Relaxed surfaces of TeCr2O6 (P42/mnm)

Miller indices refer to the conventional cell with roughly a = 4.5 Å, c = 9.0 Å. A slab's termination, or an adsorbate's site, needn't be the most stable one. Unless it was free, the lattice is the bulk crystal's, which may come from another functional.

A (110) slab (16 Cr, 48 O and 8 Te atoms), relaxed in r2SCAN+U:
72
Lattice="6.4499 0 0 0 9.0291 0 0 0 26.5325" pbc="T T F"
O 0 3.02 7.146
O 0 5.981 7.154
O 0 0.128 7.272
Cr 0 1.486 8.321
Te 0 4.506 8.304
O 1.988 4.503 8.333
O 4.462 4.503 8.333
O 1.958 1.589 8.443
O 4.492 1.589 8.443
Cr 0 7.506 8.391
O 1.971 7.488 8.401
O 4.479 7.488 8.401
Te 3.225 9.016 8.427
Cr 3.225 3.027 8.574
Cr 3.225 5.972 8.558
O 0 3.058 9.642
O 0 0.001 9.714
O 0 5.942 9.655
O 3.225 9.027 10.342
O 3.225 5.973 10.446
O 3.225 3.048 10.456
O 1.247 1.473 11.648
O 5.203 1.473 11.648
Cr 0 3.021 11.597
Cr 0 6.001 11.602
O 1.246 7.551 11.642
O 5.204 7.551 11.642
Te 0 9.028 11.619
Cr 3.225 1.475 11.675
O 1.298 4.511 11.668
Te 3.225 4.512 11.726
O 5.152 4.511 11.668
Cr 3.225 7.548 11.671
O 3.225 3.02 12.924
O 3.225 6.006 12.92
O 3.225 9.024 12.957
O 0 3.02 13.608
O 0 6.006 13.612
O 0 9.024 13.576
Te 0 4.512 14.807
Cr 0 1.475 14.857
O 1.978 1.473 14.885
O 4.472 1.473 14.885
Cr 3.225 3.021 14.935
O 1.927 4.511 14.864
O 4.523 4.511 14.864
Cr 3.225 6.001 14.93
Cr 0 7.548 14.862
O 1.979 7.551 14.89
O 4.471 7.551 14.89
Te 3.225 9.028 14.913
O 0 3.048 16.077
O 0 5.973 16.086
O 0 9.027 16.191
O 3.225 0.001 16.819
O 3.225 3.058 16.89
O 3.225 5.942 16.877
Cr 0 3.027 17.959
Cr 0 5.972 17.975
O 1.267 1.589 18.09
O 5.183 1.589 18.09
O 1.254 7.488 18.131
Cr 3.225 7.506 18.141
O 5.196 7.488 18.131
Te 0 9.016 18.106
Cr 3.225 1.486 18.212
O 1.237 4.503 18.2
Te 3.225 4.506 18.228
O 5.213 4.503 18.2
O 3.225 0.128 19.261
O 3.225 3.02 19.386
O 3.225 5.981 19.378

A (100) slab (12 Cr, 36 O and 6 Te atoms), relaxed in r2SCAN+U:
54
Lattice="4.5608 0 0 0 9.0291 0 0 0 27.5046" pbc="T T F"
O 0.771 1.445 7.082
O 0.68 4.514 7.131
O 0.771 7.584 7.082
Cr 0.079 3.042 8.039
Cr 0.079 5.987 8.039
Te 0.107 0 8.085
O 3.6 1.452 8.851
O 3.568 4.515 8.878
O 3.6 7.577 8.851
O 1.364 0 9.485
O 1.377 3.024 9.472
O 1.377 6.005 9.472
Cr 2.317 1.49 10.335
Te 2.3 4.515 10.306
Cr 2.317 7.539 10.335
O 3.248 0 11.225
O 3.2 3.043 11.177
O 3.2 5.986 11.177
O 0.955 4.515 11.704
O 0.923 1.474 11.758
O 0.923 7.555 11.758
Te 0.03 0 12.621
Cr 0.026 3.025 12.605
Cr 0.026 6.004 12.605
O 3.694 1.476 13.48
O 3.661 4.514 13.498
O 3.694 7.553 13.48
O 1.38 0 14.007
O 1.414 3.039 14.024
O 1.414 5.99 14.024
Cr 2.307 1.49 14.9
Te 2.31 4.515 14.883
Cr 2.307 7.539 14.9
O 3.203 3.04 15.746
O 3.203 5.989 15.746
O 3.235 0 15.801
O 0.92 1.472 16.328
O 0.967 4.515 16.279
O 0.92 7.557 16.328
Te 0.02 0 17.199
Cr 0.036 3.024 17.17
Cr 0.036 6.005 17.17
O 3.657 1.491 18.033
O 3.645 4.514 18.02
O 3.657 7.538 18.033
O 1.288 0 18.626
O 1.32 3.062 18.654
O 1.32 5.966 18.654
Te 2.387 4.514 19.42
Cr 2.36 1.472 19.466
Cr 2.359 7.556 19.466
O 2.96 0 20.373
O 3.052 3.069 20.423
O 3.052 5.96 20.422

A (210) slab (24 Cr, 72 O and 12 Te atoms, net moment 2 μB), relaxed in r2SCAN+U with the first 48 atoms held:
108
Lattice="9.0291 0 0 0 10.1982 0 0 0 27.1282" pbc="T T F"
O 0 1.427 11.219
O 3.04 1.412 11.264
O 5.989 1.412 11.264
Te 0 8.159 11.422
Cr 3.025 8.159 11.422
Cr 6.004 8.159 11.422
O 0 4.692 11.625
O 3.04 4.706 11.58
O 5.989 4.706 11.58
O 1.475 9.336 11.815
O 7.554 9.336 11.815
O 4.515 9.381 11.83
Cr 1.49 1.02 12.442
Te 4.515 1.02 12.442
Cr 7.539 1.02 12.442
O 1.475 2.901 13.069
O 4.515 2.857 13.054
O 7.554 2.901 13.069
O 0 7.546 13.259
O 3.04 7.531 13.304
O 5.989 7.531 13.304
Te 0 4.079 13.462
Cr 3.025 4.079 13.462
Cr 6.004 4.079 13.462
O 3.04 0.627 13.62
O 5.989 0.627 13.62
O 0 0.612 13.665
O 1.475 5.257 13.854
O 4.515 5.302 13.869
O 7.554 5.257 13.854
Cr 1.49 7.139 14.482
Te 4.515 7.139 14.482
Cr 7.539 7.139 14.482
O 1.475 9.02 15.109
O 4.515 8.976 15.094
O 7.554 9.02 15.109
O 0 3.467 15.299
O 3.04 3.452 15.343
O 5.989 3.452 15.343
Te 0 0 15.501
Cr 3.025 0 15.501
Cr 6.004 0 15.501
O 0 6.731 15.704
O 3.04 6.746 15.659
O 5.989 6.746 15.659
O 1.475 1.178 15.894
O 4.515 1.223 15.909
O 7.554 1.178 15.894
O 5.983 9.277 7.144
O 3.062 9.383 7.145
O 0.164 9.313 7.313
Te 4.529 9.272 8.326
Cr 7.543 9.215 8.398
Cr 1.537 9.334 8.351
O 4.519 0.903 8.821
O 1.679 0.798 8.946
O 7.406 0.817 8.937
O 3.032 5.529 9.229
O 5.971 5.544 9.227
O 0.137 5.424 9.296
Te 9.005 2.126 9.352
Cr 6.001 2.024 9.493
Cr 3.053 2.059 9.506
O 3.05 8.676 9.488
O 5.959 8.752 9.543
O 0.031 8.755 9.587
O 4.523 3.265 9.682
O 7.443 3.237 9.796
O 1.609 3.25 9.862
Cr 1.479 5.119 10.328
Te 4.511 5.158 10.347
Cr 7.513 5.122 10.39
O 1.484 6.971 11.048
O 7.559 7.002 11.005
O 4.512 6.972 11.066
Te 4.512 3.043 16.528
Cr 1.499 3.071 16.505
Cr 7.521 3.057 16.499
O 1.537 4.919 17.148
O 4.519 4.867 17.215
O 7.462 4.919 17.164
O 0 9.591 17.312
Cr 3.055 6.149 17.45
Cr 6.015 6.151 17.444
O 3.075 9.588 17.366
O 5.99 9.579 17.379
Te 0.009 6.146 17.55
O 5.994 2.647 17.699
O 3.028 2.652 17.703
O 9.026 2.694 17.709
O 1.568 7.313 17.915
O 7.421 7.325 17.895
O 4.53 7.25 18.01
Cr 1.516 9.162 18.574
Te 4.523 9.172 18.651
Cr 7.557 9.172 18.655
O 1.436 0.806 19.307
O 4.514 0.819 19.261
O 7.568 0.813 19.253
Te 0.004 2.103 19.504
Cr 3.049 2.099 19.56
Cr 5.965 2.099 19.554
O 8.907 8.687 19.592
O 3.046 8.764 19.73
O 6.018 8.792 19.744
O 4.511 3.069 20.113
O 7.586 3.126 20.129
O 1.44 3.151 20.111

A (211) slab (24 Cr, 72 O and 12 Te atoms), relaxed in r2SCAN+U:
108
Lattice="10.1156 0 0 4.1126 9.3322 0 0 0 27.1754" pbc="T T F"
O 7.425 2.513 7.09
O 6.161 7.742 7.164
O 6.594 5.196 7.812
O 8.936 6.648 7.762
Cr 7.402 3.672 8.163
Cr 4.574 8.081 8.186
O 11.595 5.326 8.528
Te 7.229 6.902 8.464
O 1.094 0.44 8.59
Te 10.121 2.177 8.589
O 9.183 3.968 8.64
O 12.908 8.343 8.795
O 4.124 4.16 9.13
O 1.732 2.732 9.223
Cr 9.838 5.748 9.25
O 7.815 8.694 9.153
Cr 2.725 0.993 9.414
O 5.49 7.128 9.471
O 6.758 3.062 9.785
Cr 2.333 4.563 9.847
O 4.512 1.593 9.91
O 10.486 7.511 9.867
O 8.021 6.074 10.059
Cr 9.468 9.165 10.065
O 9.485 1.815 10.358
Te 12.226 8.009 10.528
O 7.161 0.39 10.59
Te 4.984 3.379 10.592
O 2.992 6.28 10.579
O 10.717 4.828 10.805
O 2.101 0.636 11.157
Cr 7.738 2.157 11.275
O 5.666 5.068 11.252
Cr 4.775 6.807 11.27
O 3.802 8.539 11.317
O 3.283 3.607 11.441
O 8.823 8.805 11.798
Cr 10.402 0.975 11.939
O 8.395 3.919 11.89
Cr 7.432 5.659 11.886
O 5.95 2.489 12.037
O 6.505 7.399 12.02
O 11.566 7.636 12.362
O 11.017 2.749 12.56
Te 10.121 4.46 12.578
O 9.204 6.154 12.644
Te 7.103 9.113 12.655
O 8.665 1.293 12.779
O 4.12 6.423 13.094
O 3.614 1.513 13.224
Cr 2.688 3.26 13.275
O 11.824 4.988 13.312
Cr 9.844 7.92 13.277
O 1.269 0.12 13.428
O 6.791 5.248 13.746
O 6.352 0.377 13.862
Cr 5.372 2.103 13.906
Cr 12.444 6.778 13.895
O 4.446 3.85 13.958
O 8.053 8.274 14.08
O 9.513 4.072 14.396
Te 5.069 5.584 14.521
O 13.083 8.544 14.528
Te 8.055 0.906 14.595
O 7.159 2.616 14.616
O 10.723 7.063 14.811
O 2.112 2.873 15.141
O 5.668 7.301 15.149
Cr 7.776 4.392 15.234
O 9.777 1.445 15.29
Cr 4.737 9.039 15.29
O 3.349 5.893 15.376
O 4.779 1.75 15.746
O 2.391 0.296 15.931
Cr 10.443 3.208 15.905
O 8.374 6.162 15.852
Cr 7.394 7.89 15.905
O 5.961 4.733 16.018
O 7.449 0.53 16.367
Te 3.067 1.986 16.596
O 11.017 4.977 16.584
Te 10.065 6.686 16.641
O 9.183 8.427 16.588
O 8.693 3.552 16.811
Cr 2.71 5.534 17.115
O 4.135 8.609 17.104
Cr 5.721 0.791 17.329
O 3.553 3.771 17.266
O 11.801 7.188 17.307
O 1.311 2.317 17.405
O 6.679 7.548 17.692
Cr 5.335 4.377 17.762
O 6.326 2.625 17.938
Cr 12.46 8.95 17.914
O 3.955 1.196 18.045
O 4.357 6.006 18.027
O 9.381 6.374 18.375
O 8.968 1.387 18.524
O 6.542 0.051 18.63
Te 8.059 3.175 18.578
O 6.966 4.916 18.584
Te 4.951 7.814 18.717
Cr 7.591 6.608 18.987
Cr 10.765 1.718 19.051
O 1.504 0.161 19.308
O 13.347 8.06 19.406
O 6.011 6.946 20.008
O 10.772 2.818 20.185
